Relaxed surfaces of Ga2SiO5 (Pnnm)

Miller indices refer to the conventional cell with roughly a = 8.0 Å, b = 8.1 Å, c = 5.7 Å. A slab's termination, or an adsorbate's site, needn't be the most stable one. Unless it was free, the lattice is the bulk crystal's, which may come from another functional.

A (110) slab with H2O added as an adsorbate (32 Ga, 2 H, 81 O and 16 Si atoms), relaxed in r2SCAN with the first 38 atoms held:
131
Lattice="-11.4853 0 0 -5.7426 -11.3875 0 0 0 26.8231" pbc="T T F"
O -15.913 -11.029 5.887
O -12.806 -11.028 5.887
O -10.17 -11.027 5.887
O -7.063 -11.029 5.887
O -11.487 -1.942 6.493
O -5.745 -1.94 6.492
Si -11.488 -0.296 6.516
Si -5.745 -0.295 6.516
Ga -14.359 -10.488 6.595
Ga -8.616 -10.488 6.595
O -14.359 -8.818 7.429
O -8.616 -8.817 7.428
Ga -11.488 -2.878 8.011
Ga -5.745 -2.878 8.009
O -14.359 -11.353 8.248
O -8.616 -11.353 8.248
O -11.488 -11.338 8.213
O -5.745 -11.34 8.212
O -11.488 -4.692 8.512
O -5.745 -4.692 8.511
O -8.617 -4.573 8.905
O -2.874 -4.573 8.905
O -9.984 -2.257 8.943
O -7.249 -2.258 8.939
O -4.241 -2.258 8.938
O -1.507 -2.257 8.942
Si -14.36 -8.704 9.016
Si -8.616 -8.704 9.016
Ga -12.881 -5.773 9.321
Ga -10.094 -5.772 9.321
Ga -7.138 -5.773 9.319
Ga -4.351 -5.772 9.32
Si -8.615 -2.982 9.379
Si -2.875 -2.983 9.379
Ga -10.027 -0.134 9.41
Ga -7.206 -0.126 9.41
Ga -4.284 -0.127 9.41
Ga -1.463 -0.131 9.41
O -14.357 -7.041 9.35
O -8.618 -7.042 9.349
O -11.487 -7.02 9.47
O -5.744 -7.02 9.472
O -15.685 -9.373 9.786
O -13.03 -9.372 9.782
O -9.943 -9.377 9.781
O -7.292 -9.373 9.784
Ga -11.485 -8.632 10.532
Ga -5.746 -8.643 10.545
O -11.507 -0.497 10.691
O -5.739 -0.523 10.701
O -8.605 -0.381 10.698
O -2.88 -0.379 10.71
O -8.624 -3.032 11.006
O -2.872 -3.036 11.005
O -12.807 -5.316 11.266
O -10.163 -5.308 11.262
O -7.065 -5.31 11.261
O -4.423 -5.315 11.265
O -11.477 -7.521 12.109
O -5.744 -7.529 12.107
Si -11.479 -5.905 12.054
Si -5.748 -5.917 12.051
Ga -2.874 -4.539 12.138
O -11.477 -9.864 12.224
O -5.746 -9.88 12.248
Ga -8.607 -4.518 12.154
Ga -8.668 -1.434 12.189
Ga -2.864 -1.448 12.176
Si -11.453 -0.119 12.277
Si -5.744 -0.094 12.261
O -10.182 -0.755 13.024
O -7.064 -0.681 13.057
O -4.425 -0.688 13.066
O -1.322 -0.691 13.072
O -8.575 -2.953 13.34
O -2.876 -2.962 13.323
O -8.619 -5.619 13.61
O -2.872 -5.6 13.625
O -11.482 -5.464 13.621
O -5.751 -5.469 13.618
Ga -11.455 -8.754 13.78
Ga -5.738 -8.798 13.799
O -4.199 -7.991 14.527
O -12.991 -7.966 14.558
O -9.927 -8.006 14.557
O -7.272 -8.01 14.553
O -11.485 -10.352 14.867
O -5.732 -10.372 14.928
O -14.322 -10.281 14.94
Ga -7.213 -5.871 14.901
Ga -12.937 -5.825 14.904
Ga -10.019 -5.843 14.909
Ga -4.295 -5.831 14.901
Si -2.88 -3.013 14.942
O -8.603 -10.349 14.972
Si -8.634 -2.962 14.961
Ga -1.364 -0.252 14.979
Ga -7.155 -0.217 14.954
Ga -4.347 -0.219 14.989
Si -14.336 -8.645 15.219
Si -8.6 -8.694 15.306
O -13.01 -3.759 15.406
O -4.237 -3.761 15.398
O -9.998 -3.711 15.397
O -7.281 -3.722 15.423
O -2.875 -1.431 15.418
O -8.623 -1.383 15.466
Ga -10.078 -0.052 15.641
O -5.741 -1.3 15.788
O -11.546 -1.297 15.963
O -14.359 -6.124 16.051
O -11.484 -6.037 16.117
O -8.617 -6.02 16.08
O -5.747 -6.044 16.114
Ga -11.503 -3.12 16.342
Ga -5.761 -3.102 16.301
O -14.415 -8.588 16.883
O -8.589 -8.573 16.898
H -14.907 -9.578 17.24
O -15.43 -10.732 17.349
Ga -8.615 -6.902 17.715
Ga -14.373 -6.818 17.749
Si -11.477 -5.716 17.806
Si -5.763 -5.687 17.797
O -5.72 -4.048 17.826
O -11.509 -4.077 17.857
H -16.144 -10.756 17.99
O -12.792 -6.4 18.44
O -10.169 -6.378 18.444
O -4.456 -6.374 18.449
O -7.072 -6.341 18.441

A (110) slab with H2O added as an adsorbate (32 Ga, 2 H, 81 O and 16 Si atoms), relaxed in r2SCAN with the first 38 atoms held:
131
Lattice="-11.4853 0 0 -5.7426 -11.3875 0 0 0 26.8231" pbc="T T F"
O -15.913 -11.029 5.887
O -12.806 -11.028 5.887
O -10.17 -11.027 5.887
O -7.063 -11.029 5.887
O -11.487 -1.942 6.493
O -5.745 -1.94 6.492
Si -11.488 -0.296 6.516
Si -5.745 -0.295 6.516
Ga -14.359 -10.488 6.595
Ga -8.616 -10.488 6.595
O -14.359 -8.818 7.429
O -8.616 -8.817 7.428
Ga -11.488 -2.878 8.011
Ga -5.745 -2.878 8.009
O -14.359 -11.353 8.248
O -8.616 -11.353 8.248
O -11.488 -11.338 8.213
O -5.745 -11.34 8.212
O -11.488 -4.692 8.512
O -5.745 -4.692 8.511
O -8.617 -4.573 8.905
O -2.874 -4.573 8.905
O -9.984 -2.257 8.943
O -7.249 -2.258 8.939
O -4.241 -2.258 8.938
O -1.507 -2.257 8.942
Si -14.36 -8.704 9.016
Si -8.616 -8.704 9.016
Ga -12.881 -5.773 9.321
Ga -10.094 -5.772 9.321
Ga -7.138 -5.773 9.319
Ga -4.351 -5.772 9.32
Si -8.615 -2.982 9.379
Si -2.875 -2.983 9.379
Ga -10.027 -0.134 9.41
Ga -7.206 -0.126 9.41
Ga -4.284 -0.127 9.41
Ga -1.463 -0.131 9.41
O -14.36 -7.042 9.348
O -8.614 -7.04 9.349
O -11.486 -7.02 9.476
O -5.744 -7.019 9.472
O -15.686 -9.376 9.781
O -13.034 -9.372 9.786
O -9.942 -9.372 9.786
O -7.287 -9.371 9.783
Ga -11.488 -8.642 10.549
Ga -5.743 -8.632 10.532
O -11.483 -0.523 10.702
O -5.767 -0.491 10.688
O -8.624 -0.38 10.709
O -2.861 -0.381 10.696
O -8.61 -3.037 11.005
O -2.885 -3.035 11.005
O -12.805 -5.311 11.263
O -10.164 -5.316 11.267
O -7.064 -5.316 11.266
O -4.419 -5.309 11.262
O -11.485 -7.531 12.111
O -5.736 -7.521 12.11
Si -11.489 -5.918 12.054
Si -5.735 -5.905 12.054
Ga -8.616 -4.539 12.14
O -5.731 -9.862 12.222
Ga -2.863 -4.519 12.155
Ga -8.608 -1.448 12.176
Ga -2.925 -1.436 12.186
O -11.483 -9.883 12.254
Si -11.488 -0.093 12.261
Si -5.708 -0.125 12.277
O -4.441 -0.772 13.013
O -10.169 -0.688 13.065
O -7.065 -0.692 13.071
O -1.325 -0.674 13.057
O -8.622 -2.964 13.324
O -2.822 -2.957 13.336
O -8.612 -5.599 13.628
O -2.873 -5.623 13.61
O -11.49 -5.469 13.62
O -5.736 -5.464 13.621
Ga -11.48 -8.807 13.81
Ga -5.707 -8.755 13.778
O -9.941 -7.989 14.535
O -13.01 -8.012 14.558
O -7.242 -7.963 14.559
O -4.181 -8.003 14.558
O -11.464 -10.379 14.935
O -5.742 -10.35 14.865
Ga -12.953 -5.855 14.905
Ga -4.273 -5.853 14.908
Ga -10.036 -5.825 14.902
Ga -7.188 -5.812 14.905
Si -8.623 -3.011 14.944
O -14.344 -10.348 14.97
O -8.578 -10.275 14.968
Si -2.89 -2.961 14.956
Ga -7.101 -0.252 14.978
Ga -10.09 -0.217 14.988
Ga -1.417 -0.213 14.957
Si -8.588 -8.641 15.209
Si -14.338 -8.695 15.308
O -9.977 -3.761 15.404
O -7.267 -3.761 15.407
O -13.022 -3.725 15.417
O -4.254 -3.712 15.39
O -8.617 -1.43 15.416
O -2.88 -1.385 15.458
Ga -4.341 -0.051 15.707
O -11.485 -1.297 15.787
O -5.813 -1.302 15.973
O -8.61 -6.128 16.051
O -14.356 -6.02 16.082
O -11.485 -6.037 16.119
O -5.739 -6.036 16.121
Ga -11.506 -3.095 16.299
Ga -5.755 -3.12 16.339
O -14.337 -8.574 16.9
O -8.644 -8.553 16.891
H -9.06 -9.437 17.269
O -9.655 -10.787 17.386
Ga -14.351 -6.904 17.716
Ga -8.621 -6.757 17.768
Si -11.508 -5.673 17.8
Si -5.72 -5.708 17.808
O -11.473 -4.035 17.827
O -5.754 -4.071 17.856
H -10.303 -10.935 18.079
O -4.417 -6.376 18.447
O -12.81 -6.339 18.445
O -7.036 -6.381 18.456
O -10.196 -6.345 18.461

A (110) slab with NH3 added as an adsorbate (32 Ga, 3 H, 1 N, 80 O and 16 Si atoms), relaxed in r2SCAN with the first 38 atoms held:
132
Lattice="-11.4853 0 0 -5.7426 -11.3875 0 0 0 26.8231" pbc="T T F"
O -15.913 -11.029 5.887
O -12.806 -11.028 5.887
O -10.17 -11.027 5.887
O -7.063 -11.029 5.887
O -11.487 -1.942 6.493
O -5.745 -1.94 6.492
Si -11.488 -0.296 6.516
Si -5.745 -0.295 6.516
Ga -14.359 -10.488 6.595
Ga -8.616 -10.488 6.595
O -14.359 -8.818 7.429
O -8.616 -8.817 7.428
Ga -11.488 -2.878 8.011
Ga -5.745 -2.878 8.009
O -14.359 -11.353 8.248
O -8.616 -11.353 8.248
O -11.488 -11.338 8.213
O -5.745 -11.34 8.212
O -11.488 -4.692 8.512
O -5.745 -4.692 8.511
O -8.617 -4.573 8.905
O -2.874 -4.573 8.905
O -9.984 -2.257 8.943
O -7.249 -2.258 8.939
O -4.241 -2.258 8.938
O -1.507 -2.257 8.942
Si -14.36 -8.704 9.016
Si -8.616 -8.704 9.016
Ga -12.881 -5.773 9.321
Ga -10.094 -5.772 9.321
Ga -7.138 -5.773 9.319
Ga -4.351 -5.772 9.32
Si -8.615 -2.982 9.379
Si -2.875 -2.983 9.379
Ga -10.027 -0.134 9.41
Ga -7.206 -0.126 9.41
Ga -4.284 -0.127 9.41
Ga -1.463 -0.131 9.41
O -14.36 -7.042 9.349
O -8.615 -7.041 9.35
O -11.487 -7.021 9.471
O -5.744 -7.021 9.465
O -15.686 -9.378 9.781
O -13.033 -9.374 9.786
O -9.942 -9.374 9.785
O -7.287 -9.374 9.781
Ga -11.487 -8.638 10.547
Ga -5.743 -8.631 10.53
O -11.485 -0.523 10.703
O -5.755 -0.496 10.699
O -8.622 -0.379 10.709
O -2.866 -0.379 10.701
O -8.607 -3.037 11.003
O -2.886 -3.031 11.006
O -12.807 -5.312 11.261
O -10.168 -5.308 11.258
O -7.062 -5.315 11.26
O -4.42 -5.307 11.258
O -11.474 -7.527 12.107
O -5.731 -7.521 12.104
Si -11.487 -5.914 12.051
Si -5.736 -5.905 12.051
Ga -8.615 -4.542 12.138
O -5.736 -9.861 12.224
Ga -2.864 -4.52 12.15
Ga -8.609 -1.451 12.172
Ga -2.924 -1.431 12.191
O -11.482 -9.874 12.259
Si -11.488 -0.09 12.262
Si -5.708 -0.111 12.283
O -10.169 -0.687 13.064
O -7.062 -0.69 13.065
O -4.431 -0.729 13.052
O -1.325 -0.675 13.06
O -8.623 -2.961 13.316
O -2.832 -2.947 13.335
O -8.619 -5.615 13.609
O -2.875 -5.615 13.609
O -11.491 -5.472 13.617
O -5.741 -5.468 13.618
Ga -11.464 -8.789 13.814
Ga -5.719 -8.749 13.782
O -13.012 -8.008 14.55
O -9.931 -7.996 14.56
O -7.254 -7.973 14.558
O -4.184 -8.003 14.555
O -11.488 -10.364 14.947
O -5.741 -10.35 14.866
Ga -12.952 -5.87 14.9
Ga -10.033 -5.853 14.901
Ga -7.2 -5.85 14.898
Ga -4.279 -5.848 14.907
Si -8.628 -3.014 14.936
O -14.349 -10.346 14.968
O -8.585 -10.298 14.996
Si -2.883 -2.978 14.955
Ga -7.123 -0.252 14.964
Ga -10.094 -0.219 14.989
Ga -1.409 -0.212 14.955
Si -14.341 -8.69 15.304
Si -8.582 -8.648 15.295
O -7.27 -3.759 15.382
O -13.015 -3.733 15.411
O -9.991 -3.747 15.382
O -4.248 -3.724 15.383
O -8.627 -1.429 15.412
O -2.871 -1.403 15.48
Ga -4.35 -0.098 15.549
O -11.494 -1.295 15.8
O -5.819 -1.327 15.899
O -14.358 -6.025 16.075
O -11.49 -6.04 16.113
O -8.616 -6.041 16.062
O -5.741 -6.025 16.116
Ga -11.499 -3.108 16.297
Ga -5.768 -3.142 16.307
O -14.327 -8.574 16.897
O -8.608 -8.546 16.909
N -9.934 -10.926 17.487
H -9.386 -10.047 17.519
Ga -14.352 -6.897 17.714
Ga -8.611 -6.84 17.725
Si -11.492 -5.688 17.799
Si -5.731 -5.698 17.808
O -5.732 -4.054 17.847
O -11.475 -4.044 17.828
H -10.861 -10.724 17.852
H -3.764 -0.229 18.097
O -10.179 -6.361 18.44
O -4.421 -6.37 18.44
O -12.805 -6.346 18.441
O -7.054 -6.345 18.449

A (110) slab with NH3 added as an adsorbate (32 Ga, 3 H, 1 N, 80 O and 16 Si atoms), relaxed in r2SCAN with the first 38 atoms held:
132
Lattice="-11.4853 0 0 -5.7426 -11.3875 0 0 0 26.8231" pbc="T T F"
O -15.913 -11.029 5.887
O -12.806 -11.028 5.887
O -10.17 -11.027 5.887
O -7.063 -11.029 5.887
O -11.487 -1.942 6.493
O -5.745 -1.94 6.492
Si -11.488 -0.296 6.516
Si -5.745 -0.295 6.516
Ga -14.359 -10.488 6.595
Ga -8.616 -10.488 6.595
O -14.359 -8.818 7.429
O -8.616 -8.817 7.428
Ga -11.488 -2.878 8.011
Ga -5.745 -2.878 8.009
O -14.359 -11.353 8.248
O -8.616 -11.353 8.248
O -11.488 -11.338 8.213
O -5.745 -11.34 8.212
O -11.488 -4.692 8.512
O -5.745 -4.692 8.511
O -8.617 -4.573 8.905
O -2.874 -4.573 8.905
O -9.984 -2.257 8.943
O -7.249 -2.258 8.939
O -4.241 -2.258 8.938
O -1.507 -2.257 8.942
Si -14.36 -8.704 9.016
Si -8.616 -8.704 9.016
Ga -12.881 -5.773 9.321
Ga -10.094 -5.772 9.321
Ga -7.138 -5.773 9.319
Ga -4.351 -5.772 9.32
Si -8.615 -2.982 9.379
Si -2.875 -2.983 9.379
Ga -10.027 -0.134 9.41
Ga -7.206 -0.126 9.41
Ga -4.284 -0.127 9.41
Ga -1.463 -0.131 9.41
O -14.358 -7.042 9.352
O -11.487 -7.02 9.444
O -8.615 -7.041 9.352
O -5.744 -7.021 9.465
O -15.686 -9.375 9.785
O -13.034 -9.377 9.773
O -9.941 -9.376 9.773
O -7.289 -9.375 9.784
Ga -11.487 -8.625 10.513
Ga -5.745 -8.632 10.538
O -11.489 -0.533 10.694
O -5.745 -0.528 10.67
O -8.623 -0.394 10.702
O -2.87 -0.392 10.703
O -8.633 -3.043 11.013
O -2.858 -3.043 11.012
O -12.812 -5.296 11.265
O -10.155 -5.302 11.268
O -7.058 -5.315 11.275
O -4.43 -5.318 11.275
O -11.493 -7.497 12.073
O -5.748 -7.531 12.112
Si -11.485 -5.884 12.055
Si -5.744 -5.915 12.083
O -5.746 -9.89 12.234
O -11.483 -9.833 12.156
Ga -8.587 -4.534 12.17
Ga -2.897 -4.536 12.165
Ga -8.601 -1.472 12.174
Ga -2.892 -1.472 12.173
Si -5.746 -0.058 12.215
Si -11.489 -0.121 12.259
O -7.077 -0.626 12.991
O -4.421 -0.637 12.995
O -10.176 -0.746 13.051
O -1.317 -0.747 13.05
O -8.445 -2.967 13.362
O -3.038 -2.97 13.357
O -2.893 -5.601 13.642
O -11.483 -5.463 13.623
Ga -11.488 -8.711 13.721
O -8.586 -5.595 13.65
O -5.744 -5.476 13.656
Ga -5.745 -8.778 13.796
O -13.041 -7.967 14.465
O -9.932 -7.967 14.455
O -7.291 -8.024 14.538
O -4.2 -8.02 14.532
O -8.614 -10.354 14.831
O -14.37 -10.344 14.836
O -11.489 -10.278 14.798
O -5.75 -10.394 14.863
Ga -12.955 -5.873 14.906
Ga -10.009 -5.858 14.913
Ga -7.136 -0.18 14.9
Ga -4.368 -0.191 14.904
Ga -7.197 -5.863 14.956
Ga -4.283 -5.846 14.953
Si -8.531 -3.01 14.999
Si -2.944 -3.02 14.992
Ga -10.093 -0.258 14.977
Ga -1.404 -0.262 14.975
Si -14.335 -8.706 15.218
Si -8.648 -8.715 15.211
O -13.022 -3.74 15.358
O -9.938 -3.739 15.364
O -8.606 -1.404 15.417
O -2.893 -1.414 15.416
O -5.759 -1.29 15.496
O -4.266 -3.757 15.575
O -7.206 -3.723 15.596
O -11.49 -1.334 15.789
O -5.737 -6.242 16.121
O -14.352 -6.068 16.105
O -11.482 -6.064 16.104
O -8.61 -6.067 16.113
Ga -11.483 -3.145 16.263
Ga -5.717 -2.931 16.553
O -14.235 -8.674 16.81
O -8.762 -8.688 16.802
Ga -8.711 -7.069 17.684
Ga -14.277 -7.049 17.686
Si -5.763 -6.232 17.804
Si -11.487 -5.714 17.792
O -11.487 -4.073 17.799
O -5.834 -4.565 17.958
H -5.53 -1.008 18.094
N -5.644 -2.008 18.152
O -7.078 -6.873 18.426
O -4.419 -6.808 18.421
O -12.799 -6.377 18.439
O -10.175 -6.375 18.441
H -6.239 -4.182 18.743
H -5.018 -2.364 18.861

A (110) slab with NH3 added as an adsorbate (32 Ga, 3 H, 1 N, 80 O and 16 Si atoms), relaxed in r2SCAN with the first 38 atoms held:
132
Lattice="-11.4853 0 0 -5.7426 -11.3875 0 0 0 26.8231" pbc="T T F"
O -15.913 -11.029 5.887
O -12.806 -11.028 5.887
O -10.17 -11.027 5.887
O -7.063 -11.029 5.887
O -11.487 -1.942 6.493
O -5.745 -1.94 6.492
Si -11.488 -0.296 6.516
Si -5.745 -0.295 6.516
Ga -14.359 -10.488 6.595
Ga -8.616 -10.488 6.595
O -14.359 -8.818 7.429
O -8.616 -8.817 7.428
Ga -11.488 -2.878 8.011
Ga -5.745 -2.878 8.009
O -14.359 -11.353 8.248
O -8.616 -11.353 8.248
O -11.488 -11.338 8.213
O -5.745 -11.34 8.212
O -11.488 -4.692 8.512
O -5.745 -4.692 8.511
O -8.617 -4.573 8.905
O -2.874 -4.573 8.905
O -9.984 -2.257 8.943
O -7.249 -2.258 8.939
O -4.241 -2.258 8.938
O -1.507 -2.257 8.942
Si -14.36 -8.704 9.016
Si -8.616 -8.704 9.016
Ga -12.881 -5.773 9.321
Ga -10.094 -5.772 9.321
Ga -7.138 -5.773 9.319
Ga -4.351 -5.772 9.32
Si -8.615 -2.982 9.379
Si -2.875 -2.983 9.379
Ga -10.027 -0.134 9.41
Ga -7.206 -0.126 9.41
Ga -4.284 -0.127 9.41
Ga -1.463 -0.131 9.41
O -14.36 -7.042 9.349
O -8.615 -7.041 9.35
O -11.487 -7.021 9.47
O -5.744 -7.021 9.466
O -15.686 -9.377 9.781
O -13.033 -9.374 9.787
O -9.942 -9.373 9.785
O -7.288 -9.374 9.781
Ga -11.487 -8.638 10.546
Ga -5.743 -8.631 10.53
O -11.485 -0.523 10.702
O -5.757 -0.494 10.698
O -8.622 -0.379 10.709
O -2.865 -0.38 10.701
O -8.609 -3.037 11.003
O -2.887 -3.032 11.006
O -12.807 -5.312 11.261
O -10.169 -5.31 11.26
O -7.063 -5.313 11.26
O -4.42 -5.31 11.26
O -11.477 -7.529 12.107
O -5.738 -7.522 12.105
Si -11.488 -5.915 12.052
Si -5.738 -5.906 12.052
Ga -8.618 -4.542 12.138
O -5.737 -9.861 12.223
Ga -2.865 -4.522 12.151
Ga -8.611 -1.452 12.172
Ga -2.927 -1.433 12.189
O -11.482 -9.876 12.262
Si -11.489 -0.09 12.261
Si -5.707 -0.114 12.283
O -4.433 -0.737 13.05
O -10.172 -0.689 13.064
O -7.064 -0.69 13.066
O -1.327 -0.675 13.059
O -8.626 -2.963 13.316
O -2.831 -2.95 13.334
O -8.618 -5.616 13.61
O -2.875 -5.617 13.609
O -11.491 -5.473 13.618
O -5.741 -5.471 13.618
Ga -11.468 -8.79 13.814
Ga -5.723 -8.75 13.782
O -13.014 -8.012 14.549
O -9.933 -7.999 14.559
O -7.258 -7.975 14.56
O -4.187 -8.003 14.556
O -5.742 -10.351 14.864
Ga -12.951 -5.858 14.904
Ga -10.032 -5.858 14.9
Ga -4.278 -5.862 14.905
Ga -7.2 -5.848 14.899
Si -8.631 -3.015 14.936
O -11.484 -10.367 14.95
O -14.351 -10.347 14.967
O -8.584 -10.301 15
Si -2.887 -2.98 14.953
Ga -7.122 -0.252 14.965
Ga -10.095 -0.22 14.988
Ga -1.408 -0.216 14.953
Si -14.341 -8.691 15.304
Si -8.585 -8.65 15.295
O -7.271 -3.759 15.382
O -13.017 -3.734 15.41
O -9.993 -3.749 15.383
O -4.252 -3.724 15.382
O -8.627 -1.43 15.411
O -2.874 -1.404 15.477
Ga -4.349 -0.095 15.564
O -11.494 -1.296 15.8
O -5.818 -1.326 15.909
O -14.358 -6.025 16.076
O -11.489 -6.042 16.114
O -8.615 -6.043 16.063
O -5.742 -6.032 16.116
Ga -11.501 -3.108 16.296
Ga -5.769 -3.144 16.308
O -14.332 -8.574 16.898
O -8.621 -8.547 16.909
N -9.897 -10.923 17.5
H -9.385 -10.016 17.511
Ga -14.352 -6.897 17.714
Ga -8.613 -6.839 17.727
Si -11.493 -5.687 17.799
Si -5.732 -5.704 17.806
O -5.738 -4.06 17.846
O -11.482 -4.043 17.827
H -10.807 -10.777 17.924
H -3.657 -0.206 18.077
O -10.179 -6.353 18.443
O -7.051 -6.357 18.449
O -4.421 -6.369 18.441
O -12.804 -6.35 18.441

A (110) slab (32 Ga, 80 O and 16 Si atoms), relaxed in r2SCAN with the first 38 atoms held:
128
Lattice="-11.4853 0 0 -5.7426 -11.3875 0 0 0 26.8231" pbc="T T F"
O -15.913 -11.029 5.887
O -12.806 -11.028 5.887
O -10.17 -11.027 5.887
O -7.063 -11.029 5.887
O -11.487 -1.942 6.493
O -5.745 -1.94 6.492
Si -11.488 -0.296 6.516
Si -5.745 -0.295 6.516
Ga -14.359 -10.488 6.595
Ga -8.616 -10.488 6.595
O -14.359 -8.818 7.429
O -8.616 -8.817 7.428
Ga -11.488 -2.878 8.011
Ga -5.745 -2.878 8.009
O -14.359 -11.353 8.248
O -8.616 -11.353 8.248
O -11.488 -11.338 8.213
O -5.745 -11.34 8.212
O -11.488 -4.692 8.512
O -5.745 -4.692 8.511
O -8.617 -4.573 8.905
O -2.874 -4.573 8.905
O -9.984 -2.257 8.943
O -7.249 -2.258 8.939
O -4.241 -2.258 8.938
O -1.507 -2.257 8.942
Si -14.36 -8.704 9.016
Si -8.616 -8.704 9.016
Ga -12.881 -5.773 9.321
Ga -10.094 -5.772 9.321
Ga -7.138 -5.773 9.319
Ga -4.351 -5.772 9.32
Si -8.615 -2.982 9.379
Si -2.875 -2.983 9.379
Ga -10.027 -0.134 9.41
Ga -7.206 -0.126 9.41
Ga -4.284 -0.127 9.41
Ga -1.463 -0.131 9.41
O -14.358 -7.043 9.351
O -8.616 -7.043 9.351
O -11.487 -7.023 9.457
O -5.744 -7.023 9.456
O -15.686 -9.378 9.782
O -13.032 -9.378 9.781
O -9.943 -9.378 9.781
O -7.289 -9.378 9.781
Ga -11.487 -8.629 10.534
Ga -5.745 -8.629 10.533
O -11.488 -0.52 10.707
O -5.745 -0.519 10.707
O -8.616 -0.378 10.711
O -2.874 -0.378 10.711
O -8.614 -3.035 11.004
O -2.876 -3.035 11.003
O -12.807 -5.307 11.256
O -10.168 -5.307 11.256
O -7.064 -5.308 11.255
O -4.426 -5.308 11.256
O -11.488 -7.517 12.098
O -5.746 -7.518 12.097
Si -11.488 -5.902 12.055
Si -5.745 -5.903 12.054
Ga -8.616 -4.537 12.146
Ga -2.874 -4.537 12.146
O -11.487 -9.857 12.227
O -5.744 -9.857 12.227
Ga -8.616 -1.45 12.178
Ga -2.874 -1.45 12.178
Si -11.488 -0.085 12.269
Si -5.745 -0.084 12.27
O -10.168 -0.68 13.069
O -7.064 -0.679 13.069
O -4.426 -0.679 13.069
O -1.322 -0.68 13.069
O -8.617 -2.952 13.321
O -2.874 -2.952 13.321
O -8.616 -5.609 13.614
O -2.873 -5.609 13.614
O -11.488 -5.468 13.618
O -5.745 -5.468 13.617
Ga -11.488 -8.745 13.791
Ga -5.745 -8.745 13.791
O -13.032 -7.996 14.544
O -9.944 -7.996 14.544
O -7.289 -7.996 14.544
O -4.201 -7.997 14.544
O -11.488 -10.351 14.868
O -5.746 -10.351 14.868
Ga -12.948 -5.857 14.914
Ga -10.027 -5.858 14.914
Ga -7.206 -5.857 14.914
Ga -4.284 -5.859 14.914
Si -8.616 -3.004 14.945
Si -2.874 -3.004 14.945
O -14.359 -10.331 14.974
O -8.617 -10.331 14.975
Ga -10.094 -0.214 15.003
Ga -7.138 -0.214 15.004
Ga -4.352 -0.214 15.004
Ga -1.396 -0.214 15.003
Si -14.359 -8.671 15.309
Si -8.616 -8.67 15.309
O -12.992 -3.729 15.383
O -9.983 -3.729 15.385
O -7.249 -3.729 15.383
O -4.241 -3.729 15.384
O -8.616 -1.413 15.419
O -2.873 -1.413 15.419
O -11.487 -1.294 15.813
O -5.744 -1.294 15.813
O -14.359 -6.02 16.076
O -11.488 -6.035 16.112
O -8.616 -6.02 16.076
O -5.745 -6.035 16.112
Ga -11.487 -3.109 16.314
Ga -5.745 -3.109 16.314
O -14.359 -8.556 16.897
O -8.616 -8.556 16.897
Ga -14.359 -6.886 17.729
Ga -8.616 -6.886 17.729
Si -11.488 -5.691 17.809
Si -5.745 -5.691 17.808
O -11.488 -4.045 17.832
O -5.745 -4.045 17.832
O -12.805 -6.346 18.438
O -10.17 -6.345 18.438
O -7.063 -6.346 18.438
O -4.427 -6.346 18.438
